Relaxed structures: Zn0.375Cd0.625Se/CdS on Zn0.625Cd0.375Se(001)

Each layer is strained to the substrate's lattice, and an alloy is one quasirandom cell.

Bulk CdS, strained in its (001) plane (CdS), relaxed in r2SCAN+rVV10:
{"group": "I-4m2", "cell": {"a": 4.117, "c": 5.919}, "sites": [["Cd", "2a", 0, 0, 0], ["S", "2d", 0, 0.5, 0.75]]}

A superlattice of the two layers (39 Cd, 24 S, 24 Se and 9 Zn atoms), relaxed in r2SCAN:
96
Lattice="8.235 0 0 0 8.235 0 0 0 36.025" pbc="T T T"
Cd 4.118 0.043 0.838
Zn 0 0.065 0.789
Cd 0 4.094 0.813
Cd 4.118 4.077 0.827
Se 1.932 0.126 2.302
Se 6.303 0.126 2.302
Se 2.055 4.009 2.442
Se 6.18 4.009 2.442
Cd 2.01 6.231 3.83
Cd 6.225 6.231 3.83
Zn 2.02 2.023 3.861
Zn 6.215 2.023 3.861
Se 4.117 1.933 5.181
Se 0 2.054 5.31
Se 4.118 6.279 5.371
Se 0 6.169 5.501
Zn 4.118 0.037 6.747
Zn 0 0.037 6.754
Zn 0 4.067 6.767
Cd 4.118 4.052 6.762
Se 2.059 0.02 8.102
Se 6.176 0.02 8.102
Se 1.94 4.115 8.242
Se 6.295 4.115 8.242
Cd 2.006 2.016 9.803
Cd 6.229 2.016 9.803
Cd 2.007 6.236 9.806
Cd 6.228 6.236 9.806
Se 4.118 2.054 11.335
Se 4.118 6.179 11.378
Se 0 1.936 11.49
Se 0 6.314 11.534
Zn 0 0.037 13.02
Cd 4.118 0.024 12.988
Cd 0 4.104 12.97
Cd 4.118 4.091 12.973
Se 1.959 0.101 14.498
Se 6.276 0.101 14.498
Se 2.06 4.013 14.596
Se 6.175 4.013 14.596
Zn 2.035 2.03 16.024
Zn 6.2 2.03 16.024
Cd 2.039 6.203 16.035
Cd 6.196 6.203 16.035
Se 0 2.045 17.417
Se 4.117 2.017 17.367
Se 4.117 6.187 17.619
Se 0 6.175 17.664
Cd 4.117 4.026 19.095
Cd 0 0.07 19.17
Cd 4.117 0.067 19.151
Cd 0 4.033 19.157
S 2.064 0.029 20.638
S 6.171 0.029 20.638
S 2.075 4.073 20.615
S 6.16 4.073 20.615
Cd 2.062 2.059 22.15
Cd 6.172 2.059 22.15
Cd 2.062 6.162 22.065
Cd 6.173 6.162 22.065
S 0 2.054 23.615
S 4.117 2.054 23.622
S 0 6.17 23.556
S 4.117 6.171 23.561
Cd 0 4.13 25.067
Cd 4.117 4.131 25.069
Cd 0 8.212 25.069
Cd 4.117 8.211 25.07
S 2.059 4.118 26.548
S 6.176 4.118 26.548
S 2.06 8.229 26.555
S 6.175 8.229 26.555
Cd 2.066 2.06 28.032
Cd 6.168 2.06 28.032
Cd 2.066 6.17 28.033
Cd 6.169 6.17 28.033
S 0 2.066 29.507
S 4.117 2.077 29.533
S 0 6.17 29.497
S 4.117 6.161 29.521
Cd 0 4.125 30.988
Cd 4.117 4.127 31.042
Cd 0 8.229 30.967
Cd 4.117 8.23 30.982
S 2.052 8.215 32.449
S 6.183 8.215 32.449
S 2.035 4.144 32.504
S 6.2 4.144 32.504
Cd 2.029 2.039 33.916
Cd 6.206 2.039 33.916
Cd 2.026 6.205 33.996
Cd 6.209 6.205 33.996
S 4.117 2.06 35.334
S 0 1.957 35.44
S 4.117 6.178 35.435
S 0 6.308 35.545
